Relaxed surfaces of RhAl (Pm-3m)

Miller indices refer to the conventional cell with roughly a = 3.0 Å. A slab's termination, or an adsorbate's site, needn't be the most stable one. Unless it was free, the lattice is the bulk crystal's, which may come from another functional.

A (110) slab (5 Al and 5 Rh atoms), relaxed in r2SCAN:
10
Lattice="2.9776 0 0 0 4.211 0 0 0 22.762" pbc="T T F"
Al 1.489 2.106 7.102
Rh 0 0 7.265
Al 1.489 0 9.256
Rh 0 2.106 9.311
Rh 0 0 11.381
Al 1.489 2.106 11.381
Al 1.489 0 13.506
Rh 0 2.106 13.451
Rh 0 0 15.497
Al 1.489 2.106 15.661

A (110) slab with O added as an adsorbate (20 Al, 1 O and 20 Rh atoms), relaxed in r2SCAN with the first 24 atoms held:
41
Lattice="5.9553 4.211 0 -5.9553 4.211 0 0 0 22.762" pbc="T T F"
Al -1.489 2.106 5.852
Al 1.489 2.106 5.852
Al -1.489 6.317 5.852
Al 1.489 6.317 5.852
Rh 0 0 6.015
Rh -2.978 4.211 6.015
Rh 0 4.211 6.015
Rh 2.978 4.211 6.015
Al -4.466 4.211 8.006
Al -1.489 4.211 8.006
Al 1.489 4.211 8.006
Al 4.466 4.211 8.006
Rh -2.978 2.106 8.061
Rh 0 2.106 8.061
Rh 2.978 2.106 8.061
Rh 0 6.317 8.061
Rh 0 0 10.131
Al -1.489 2.106 10.131
Al 1.489 2.106 10.131
Rh -2.978 4.211 10.131
Rh 0 4.211 10.131
Rh 2.978 4.211 10.131
Al -1.489 6.317 10.131
Al 1.489 6.317 10.131
Rh -2.969 2.105 12.212
Rh 0 2.105 12.189
Rh 2.968 2.105 12.212
Al -4.472 4.217 12.244
Al -1.483 4.205 12.244
Al 1.483 4.205 12.244
Al 4.472 4.217 12.244
Rh 0 6.316 12.216
Rh -2.978 4.211 14.231
Rh 2.978 4.211 14.231
Rh 0 4.306 14.24
Rh 0 8.326 14.24
Al -1.505 2.105 14.436
Al 1.505 2.105 14.436
Al -1.493 6.316 14.402
Al 1.493 6.316 14.402
O 0 2.105 15.41

A (110) slab with CO added as an adsorbate (20 Al, 1 C, 1 O and 20 Rh atoms), relaxed in r2SCAN with the first 24 atoms held:
42
Lattice="5.9553 4.211 0 -5.9553 4.211 0 0 0 22.762" pbc="T T F"
Al -1.489 2.106 5.852
Al 1.489 2.106 5.852
Al -1.489 6.317 5.852
Al 1.489 6.317 5.852
Rh 0 0 6.015
Rh -2.978 4.211 6.015
Rh 0 4.211 6.015
Rh 2.978 4.211 6.015
Al -4.466 4.211 8.006
Al -1.489 4.211 8.006
Al 1.489 4.211 8.006
Al 4.466 4.211 8.006
Rh -2.978 2.106 8.061
Rh 0 2.106 8.061
Rh 2.978 2.106 8.061
Rh 0 6.317 8.061
Rh 0 0 10.131
Al -1.489 2.106 10.131
Al 1.489 2.106 10.131
Rh -2.978 4.211 10.131
Rh 0 4.211 10.131
Rh 2.978 4.211 10.131
Al -1.489 6.317 10.131
Al 1.489 6.317 10.131
Rh 0 2.106 12.202
Rh -2.978 2.151 12.218
Al 1.497 4.211 12.247
Al 4.458 4.211 12.247
Rh -2.978 6.271 12.218
Rh 0 6.317 12.202
Al -4.481 4.211 12.252
Al -1.474 4.211 12.252
Rh -0.001 0 14.247
Rh 0.001 4.211 14.247
Rh 2.978 4.211 14.226
Al -1.484 2.074 14.394
Al 1.484 2.138 14.394
Rh -2.978 4.211 14.434
Al -1.484 6.349 14.394
Al 1.484 6.285 14.394
C -2.978 4.209 16.301
O -2.978 4.208 17.447

A (110) slab with CO added as an adsorbate (20 Al, 1 C, 1 O and 20 Rh atoms), relaxed in r2SCAN with the first 24 atoms held:
42
Lattice="5.9553 4.211 0 -5.9553 4.211 0 0 0 22.762" pbc="T T F"
Al -1.489 2.106 5.852
Al 1.489 2.106 5.852
Al -1.489 6.317 5.852
Al 1.489 6.317 5.852
Rh 0 0 6.015
Rh -2.978 4.211 6.015
Rh 0 4.211 6.015
Rh 2.978 4.211 6.015
Al -4.466 4.211 8.006
Al -1.489 4.211 8.006
Al 1.489 4.211 8.006
Al 4.466 4.211 8.006
Rh -2.978 2.106 8.061
Rh 0 2.106 8.061
Rh 2.978 2.106 8.061
Rh 0 6.317 8.061
Rh 0 0 10.131
Al -1.489 2.106 10.131
Al 1.489 2.106 10.131
Rh -2.978 4.211 10.131
Rh 0 4.211 10.131
Rh 2.978 4.211 10.131
Al -1.489 6.317 10.131
Al 1.489 6.317 10.131
Rh -2.973 2.124 12.212
Rh -0.005 2.087 12.212
Al -1.483 4.211 12.245
Al 1.489 4.211 12.241
Al 4.461 4.211 12.245
Rh -2.973 6.298 12.212
Rh -0.005 6.335 12.212
Al -4.466 4.211 12.256
Rh -0.03 4.211 14.237
Rh 3.008 4.211 14.237
Al 1.489 2.205 14.368
Rh -5.859 4.211 14.354
Rh -3.074 4.211 14.354
Al 1.489 6.217 14.369
Al -1.489 2.105 14.455
Al -1.489 6.316 14.455
C -4.466 4.214 15.877
O -4.466 4.214 17.044

A (110) slab with OH added as an adsorbate (20 Al, 1 H, 1 O and 20 Rh atoms), relaxed in r2SCAN with the first 24 atoms held:
42
Lattice="5.9553 4.211 0 -5.9553 4.211 0 0 0 22.762" pbc="T T F"
Al -1.489 2.106 5.852
Al 1.489 2.106 5.852
Al -1.489 6.317 5.852
Al 1.489 6.317 5.852
Rh 0 0 6.015
Rh -2.978 4.211 6.015
Rh 0 4.211 6.015
Rh 2.978 4.211 6.015
Al -4.466 4.211 8.006
Al -1.489 4.211 8.006
Al 1.489 4.211 8.006
Al 4.466 4.211 8.006
Rh -2.978 2.106 8.061
Rh 0 2.106 8.061
Rh 2.978 2.106 8.061
Rh 0 6.317 8.061
Rh 0 0 10.131
Al -1.489 2.106 10.131
Al 1.489 2.106 10.131
Rh -2.978 4.211 10.131
Rh 0 4.211 10.131
Rh 2.978 4.211 10.131
Al -1.489 6.317 10.131
Al 1.489 6.317 10.131
Rh -2.977 2.115 12.245
Rh -0.007 2.113 12.205
Al -4.467 4.214 12.244
Al -1.489 4.214 12.244
Al 1.494 4.217 12.239
Al 4.462 4.218 12.238
Rh -2.978 6.305 12.194
Rh 0.007 6.324 12.205
Rh -0.005 0.015 14.236
Rh 2.978 4.132 14.217
Rh 0.006 4.227 14.236
Rh -2.977 4.354 14.232
Al -1.49 2.109 14.432
Al 1.462 2.127 14.412
Al -1.461 6.338 14.41
Al 1.489 6.32 14.428
O -2.98 2.5 15.655
H -2.984 2.674 16.606

A (110) slab with OH added as an adsorbate (20 Al, 1 H, 1 O and 20 Rh atoms), relaxed in r2SCAN with the first 24 atoms held:
42
Lattice="5.9553 4.211 0 -5.9553 4.211 0 0 0 22.762" pbc="T T F"
Al -1.489 2.106 5.852
Al 1.489 2.106 5.852
Al -1.489 6.317 5.852
Al 1.489 6.317 5.852
Rh 0 0 6.015
Rh -2.978 4.211 6.015
Rh 0 4.211 6.015
Rh 2.978 4.211 6.015
Al -4.466 4.211 8.006
Al -1.489 4.211 8.006
Al 1.489 4.211 8.006
Al 4.466 4.211 8.006
Rh -2.978 2.106 8.061
Rh 0 2.106 8.061
Rh 2.978 2.106 8.061
Rh 0 6.317 8.061
Rh 0 0 10.131
Al -1.489 2.106 10.131
Al 1.489 2.106 10.131
Rh -2.978 4.211 10.131
Rh 0 4.211 10.131
Rh 2.978 4.211 10.131
Al -1.489 6.317 10.131
Al 1.489 6.317 10.131
Rh -0.005 2.092 12.196
Rh 2.976 2.12 12.185
Al -4.468 4.211 12.247
Al -1.478 4.216 12.232
Al 1.486 4.219 12.246
Rh 0.011 6.333 12.235
Rh 2.964 6.323 12.222
Al 4.477 4.22 12.261
Rh -0.006 4.213 14.227
Rh 2.989 4.22 14.247
Rh -2.951 4.253 14.211
Rh 0.056 0.113 14.277
Al -1.507 6.322 14.346
Al -1.482 2.124 14.394
Al 1.502 2.161 14.365
Al 1.502 6.259 14.537
O 0.785 7.155 15.936
H -4.629 3.407 16.583

A (110) slab with OH added as an adsorbate (20 Al, 1 H, 1 O and 20 Rh atoms), relaxed in r2SCAN with the first 24 atoms held:
42
Lattice="5.9553 4.211 0 -5.9553 4.211 0 0 0 22.762" pbc="T T F"
Al -1.489 2.106 5.852
Al 1.489 2.106 5.852
Al -1.489 6.317 5.852
Al 1.489 6.317 5.852
Rh 0 0 6.015
Rh -2.978 4.211 6.015
Rh 0 4.211 6.015
Rh 2.978 4.211 6.015
Al -4.466 4.211 8.006
Al -1.489 4.211 8.006
Al 1.489 4.211 8.006
Al 4.466 4.211 8.006
Rh -2.978 2.106 8.061
Rh 0 2.106 8.061
Rh 2.978 2.106 8.061
Rh 0 6.317 8.061
Rh 0 0 10.131
Al -1.489 2.106 10.131
Al 1.489 2.106 10.131
Rh -2.978 4.211 10.131
Rh 0 4.211 10.131
Rh 2.978 4.211 10.131
Al -1.489 6.317 10.131
Al 1.489 6.317 10.131
Rh -2.994 2.122 12.234
Rh -0.009 2.108 12.188
Al -4.466 4.216 12.24
Al 1.489 4.215 12.243
Rh -2.969 6.319 12.188
Rh 0.017 6.333 12.234
Al -1.497 4.221 12.253
Al 4.474 4.221 12.253
Rh -0.025 4.216 14.24
Rh 3.003 4.216 14.24
Rh 0.037 0.116 14.257
Rh -3.015 4.327 14.257
Al -1.485 2.122 14.368
Al 1.489 2.205 14.352
Al -1.493 6.333 14.368
Al 1.489 6.179 14.49
O -4.466 3.197 15.792
H 1.489 7.33 16.749

A (110) slab with H added as an adsorbate (20 Al, 1 H and 20 Rh atoms), relaxed in r2SCAN with the first 24 atoms held:
41
Lattice="5.9553 4.211 0 -5.9553 4.211 0 0 0 22.762" pbc="T T F"
Al -1.489 2.106 5.852
Al 1.489 2.106 5.852
Al -1.489 6.317 5.852
Al 1.489 6.317 5.852
Rh 0 0 6.015
Rh -2.978 4.211 6.015
Rh 0 4.211 6.015
Rh 2.978 4.211 6.015
Al -4.466 4.211 8.006
Al -1.489 4.211 8.006
Al 1.489 4.211 8.006
Al 4.466 4.211 8.006
Rh -2.978 2.106 8.061
Rh 0 2.106 8.061
Rh 2.978 2.106 8.061
Rh 0 6.317 8.061
Rh 0 0 10.131
Al -1.489 2.106 10.131
Al 1.489 2.106 10.131
Rh -2.978 4.211 10.131
Rh 0 4.211 10.131
Rh 2.978 4.211 10.131
Al -1.489 6.317 10.131
Al 1.489 6.317 10.131
Rh -2.973 2.111 12.203
Rh 0.003 2.099 12.208
Al 1.489 4.214 12.249
Rh -2.98 6.31 12.208
Rh -0.005 6.322 12.203
Al -4.466 4.206 12.251
Al -1.494 4.212 12.254
Al 4.472 4.212 12.254
Rh -0.017 4.206 14.241
Rh 2.995 4.206 14.241
Rh -5.913 4.192 14.293
Rh -3.02 4.192 14.293
Al -1.482 2.1 14.427
Al 1.489 2.15 14.396
Al -1.495 6.311 14.427
Al 1.489 6.274 14.386
H -4.466 4.622 15.333

A (110) slab with H added as an adsorbate (20 Al, 1 H and 20 Rh atoms), relaxed in r2SCAN with the first 24 atoms held:
41
Lattice="5.9553 4.211 0 -5.9553 4.211 0 0 0 22.762" pbc="T T F"
Al -1.489 2.106 5.852
Al 1.489 2.106 5.852
Al -1.489 6.317 5.852
Al 1.489 6.317 5.852
Rh 0 0 6.015
Rh -2.978 4.211 6.015
Rh 0 4.211 6.015
Rh 2.978 4.211 6.015
Al -4.466 4.211 8.006
Al -1.489 4.211 8.006
Al 1.489 4.211 8.006
Al 4.466 4.211 8.006
Rh -2.978 2.106 8.061
Rh 0 2.106 8.061
Rh 2.978 2.106 8.061
Rh 0 6.317 8.061
Rh 0 0 10.131
Al -1.489 2.106 10.131
Al 1.489 2.106 10.131
Rh -2.978 4.211 10.131
Rh 0 4.211 10.131
Rh 2.978 4.211 10.131
Al -1.489 6.317 10.131
Al 1.489 6.317 10.131
Rh 0 2.097 12.197
Rh -2.982 6.311 12.207
Rh -0.001 6.342 12.199
Rh 2.98 6.31 12.205
Al -4.457 4.209 12.256
Al -1.482 4.213 12.252
Al 1.483 4.213 12.252
Al 4.459 4.209 12.259
Rh 0.001 4.196 14.232
Rh -2.959 4.193 14.251
Rh 2.964 4.194 14.254
Rh 0.019 8.385 14.295
Al -1.47 2.08 14.403
Al 1.467 2.082 14.413
Al -1.481 6.308 14.414
Al 1.487 6.301 14.412
H 0.141 0.768 15.703

A (110) slab with S added as an adsorbate (20 Al, 20 Rh and 1 S atoms), relaxed in r2SCAN with the first 24 atoms held:
41
Lattice="5.9553 4.211 0 -5.9553 4.211 0 0 0 22.762" pbc="T T F"
Al -1.489 2.106 5.852
Al 1.489 2.106 5.852
Al -1.489 6.317 5.852
Al 1.489 6.317 5.852
Rh 0 0 6.015
Rh -2.978 4.211 6.015
Rh 0 4.211 6.015
Rh 2.978 4.211 6.015
Al -4.466 4.211 8.006
Al -1.489 4.211 8.006
Al 1.489 4.211 8.006
Al 4.466 4.211 8.006
Rh -2.978 2.106 8.061
Rh 0 2.106 8.061
Rh 2.978 2.106 8.061
Rh 0 6.317 8.061
Rh 0 0 10.131
Al -1.489 2.106 10.131
Al 1.489 2.106 10.131
Rh -2.978 4.211 10.131
Rh 0 4.211 10.131
Rh 2.978 4.211 10.131
Al -1.489 6.317 10.131
Al 1.489 6.317 10.131
Rh -0.008 2.104 12.198
Al -4.459 4.217 12.248
Al -1.496 4.217 12.248
Al 1.497 4.203 12.249
Al 4.459 4.203 12.249
Rh -2.978 6.315 12.2
Rh 0.008 6.315 12.198
Rh 2.978 6.315 12.244
Rh 0 4.208 14.219
Rh 0 8.42 14.219
Rh -2.978 4.198 14.277
Rh 2.978 4.218 14.277
Al -1.512 2.103 14.409
Al 1.393 2.103 14.353
Al -1.393 6.314 14.353
Al 1.512 6.314 14.409
S -2.977 6.315 15.995

A (110) slab with S added as an adsorbate (20 Al, 20 Rh and 1 S atoms), relaxed in r2SCAN with the first 24 atoms held:
41
Lattice="5.9553 4.211 0 -5.9553 4.211 0 0 0 22.762" pbc="T T F"
Al -1.489 2.106 5.852
Al 1.489 2.106 5.852
Al -1.489 6.317 5.852
Al 1.489 6.317 5.852
Rh 0 0 6.015
Rh -2.978 4.211 6.015
Rh 0 4.211 6.015
Rh 2.978 4.211 6.015
Al -4.466 4.211 8.006
Al -1.489 4.211 8.006
Al 1.489 4.211 8.006
Al 4.466 4.211 8.006
Rh -2.978 2.106 8.061
Rh 0 2.106 8.061
Rh 2.978 2.106 8.061
Rh 0 6.317 8.061
Rh 0 0 10.131
Al -1.489 2.106 10.131
Al 1.489 2.106 10.131
Rh -2.978 4.211 10.131
Rh 0 4.211 10.131
Rh 2.978 4.211 10.131
Al -1.489 6.317 10.131
Al 1.489 6.317 10.131
Rh -2.994 2.128 12.233
Rh -0.016 2.099 12.186
Al -1.492 4.219 12.245
Al 1.489 4.213 12.245
Al 4.469 4.219 12.245
Rh -2.962 6.31 12.186
Rh 0.016 6.339 12.233
Al -4.466 4.226 12.267
Rh -0.04 4.21 14.23
Rh 3.018 4.21 14.23
Rh 0.045 0.116 14.316
Al 1.489 2.2 14.346
Rh -3.022 4.327 14.316
Al -1.509 2.132 14.412
Al -1.468 6.343 14.412
Al 1.489 6.192 14.487
S -4.466 3.553 16.078

A (110) slab (7 Al and 7 Rh atoms), relaxed in r2SCAN:
14
Lattice="2.9776 0 0 0 4.211 0 0 0 26.9731" pbc="T T F"
Al 1.489 2.106 7.101
Rh 0 0 7.265
Al 1.489 0 9.246
Rh 0 2.106 9.327
Rh 0 0 11.395
Al 1.489 2.106 11.374
Al 1.489 0 13.487
Rh 0 2.106 13.487
Rh 0 0 15.578
Al 1.489 2.106 15.599
Rh 0 2.106 17.646
Al 1.489 0 17.727
Rh 0 0 19.708
Al 1.489 2.106 19.872

A (211) slab (26 Al and 26 Rh atoms), relaxed in r2SCAN:
52
Lattice="5.1574 0 0 0 8.422 0 0 0 30.143" pbc="T T F"
Al 2.56 0.001 7.299
Rh 0.019 0.001 7.381
Al 0.802 2.151 8.339
Al 0.801 6.273 8.342
Rh 3.357 2.077 8.481
Rh 3.357 6.346 8.481
Al 4.262 4.211 9.433
Al 4.241 0 9.619
Rh 1.668 4.212 9.59
Rh 1.657 0 9.712
Al 2.552 2.122 10.8
Rh 5.131 2.12 10.846
Al 2.55 6.301 10.802
Rh 5.129 6.302 10.848
Al 0.856 4.212 11.981
Al 0.824 8.421 12.048
Rh 3.418 0 12.059
Rh 3.435 4.212 12.055
Al 4.291 2.111 13.237
Al 4.285 6.311 13.246
Rh 1.711 2.108 13.258
Rh 1.705 6.314 13.259
Rh 5.151 0 14.475
Rh 0.007 4.211 14.467
Al 2.581 4.213 14.453
Al 2.57 8.42 14.464
Al 0.868 2.108 15.679
Rh 3.445 2.105 15.668
Al 0.857 6.314 15.69
Rh 3.431 6.317 15.676
Rh 1.733 4.214 16.884
Al 4.31 4.216 16.897
Rh 1.727 8.419 16.885
Al 4.305 8.416 16.906
Rh 0.02 2.105 18.084
Al 2.614 2.107 18.095
Rh 0.003 6.316 18.088
Al 2.583 6.316 18.162
Al 0.888 4.227 19.341
Rh 3.467 4.225 19.295
Al 0.887 8.405 19.343
Rh 3.465 8.407 19.297
Rh 1.781 2.105 20.431
Al 4.355 2.106 20.524
Rh 1.771 6.316 20.553
Al 4.333 6.316 20.71
Rh 0.081 0.029 21.662
Rh 0.081 4.182 21.662
Al 2.637 4.254 21.801
Al 2.637 8.376 21.804
Al 0.879 2.105 22.844
Rh 3.42 2.105 22.762

A (210) slab (24 Al and 24 Rh atoms), relaxed in r2SCAN:
48
Lattice="2.9776 0 0 0 13.3164 0 0 0 30.3197" pbc="T T F"
Al 1.489 12.882 7.302
Rh 0 1.373 7.967
Rh 0 7.988 8.002
Al 1.489 3.393 8.397
Al 1.489 9.882 8.454
Rh 0 11.886 9.098
Rh 0 5.253 9.213
Al 1.489 7.242 9.798
Al 1.489 0.657 9.85
Rh 0 2.638 10.543
Rh 0 9.303 10.538
Al 1.489 4.658 11.117
Al 1.489 11.286 11.137
Rh 0 13.28 11.831
Rh 0 6.663 11.869
Al 1.489 1.992 12.485
Al 1.489 8.643 12.493
Rh 0 3.992 13.158
Rh 0 10.644 13.171
Al 1.489 5.987 13.822
Al 1.489 12.642 13.826
Rh 0 1.328 14.494
Rh 0 7.994 14.511
Al 1.489 3.332 15.147
Al 1.489 9.985 15.173
Rh 0 5.323 15.809
Rh 0 11.989 15.826
Al 1.489 0.675 16.494
Al 1.489 7.329 16.498
Rh 0 2.673 17.148
Rh 0 9.325 17.162
Al 1.489 4.674 17.826
Al 1.489 11.325 17.835
Rh 0 0.036 18.489
Rh 0 6.653 18.451
Al 1.489 2.031 19.183
Al 1.489 8.658 19.203
Rh 0 4.014 19.782
Rh 0 10.679 19.777
Al 1.489 6.074 20.522
Al 1.489 12.659 20.469
Rh 0 8.063 21.106
Rh 0 1.43 21.222
Al 1.489 3.435 21.866
Al 1.489 9.923 21.922
Rh 0 5.328 22.318
Rh 0 11.943 22.353
Al 1.489 0.435 23.018

A (221) slab (30 Al and 30 Rh atoms), relaxed in r2SCAN:
60
Lattice="6.6582 0 0 -2.6633 7.9899 0 0 0 29.2282" pbc="T T F"
Rh 0.129 0.042 7.365
Al 0.691 2.416 7.749
Al -0.669 6.469 7.754
Rh 2.733 0.919 8.287
Rh 1.351 4.883 8.279
Al 2.058 7.341 8.544
Al 3.395 3.356 8.566
Rh 5.321 1.811 9.203
Rh 4.015 5.742 9.198
Al -0.68 4.211 9.526
Al 0.683 0.231 9.667
Rh 1.34 2.678 10.205
Rh 0.024 6.654 10.204
Al 3.347 1.114 10.64
Al 2.015 5.113 10.635
Rh 4.001 3.557 11.169
Rh 2.664 7.542 11.187
Al 5.989 2.001 11.606
Al -1.995 5.989 11.604
Rh 1.339 0.448 12.149
Rh 0.005 4.439 12.147
Al 2.008 2.892 12.635
Al 0.674 6.88 12.638
Rh 3.996 1.338 13.144
Rh 2.667 5.321 13.146
Al 4.664 3.776 13.613
Al 3.331 7.767 13.616
Rh -0.002 2.217 14.115
Rh -1.331 6.217 14.11
Al 1.997 0.666 14.614
Al 0.666 4.661 14.614
Rh 2.663 3.105 15.118
Rh 1.333 7.105 15.113
Al 4.658 1.555 15.612
Al 3.326 5.545 15.615
Rh 5.322 4 16.082
Rh 3.994 7.983 16.084
Al 0.658 2.442 16.59
Al -0.676 6.43 16.593
Rh 2.656 0.884 17.079
Rh 1.327 4.883 17.081
Al 3.327 3.333 17.624
Al 2.001 7.32 17.622
Rh 5.326 1.779 18.041
Rh 3.988 5.765 18.059
Al 0.648 0.218 18.589
Al -0.683 4.209 18.593
Rh 1.308 2.667 19.024
Rh -0.008 6.643 19.023
Al 3.312 1.101 19.562
Al 2.012 5.111 19.702
Rh 3.975 3.579 20.03
Rh 2.669 7.51 20.025
Al 5.932 1.981 20.684
Al 4.595 5.965 20.662
Rh 1.262 0.412 20.941
Rh -0.019 4.439 20.949
Al 2 2.852 21.474
Al 0.64 6.906 21.479
Rh 3.866 1.29 21.863
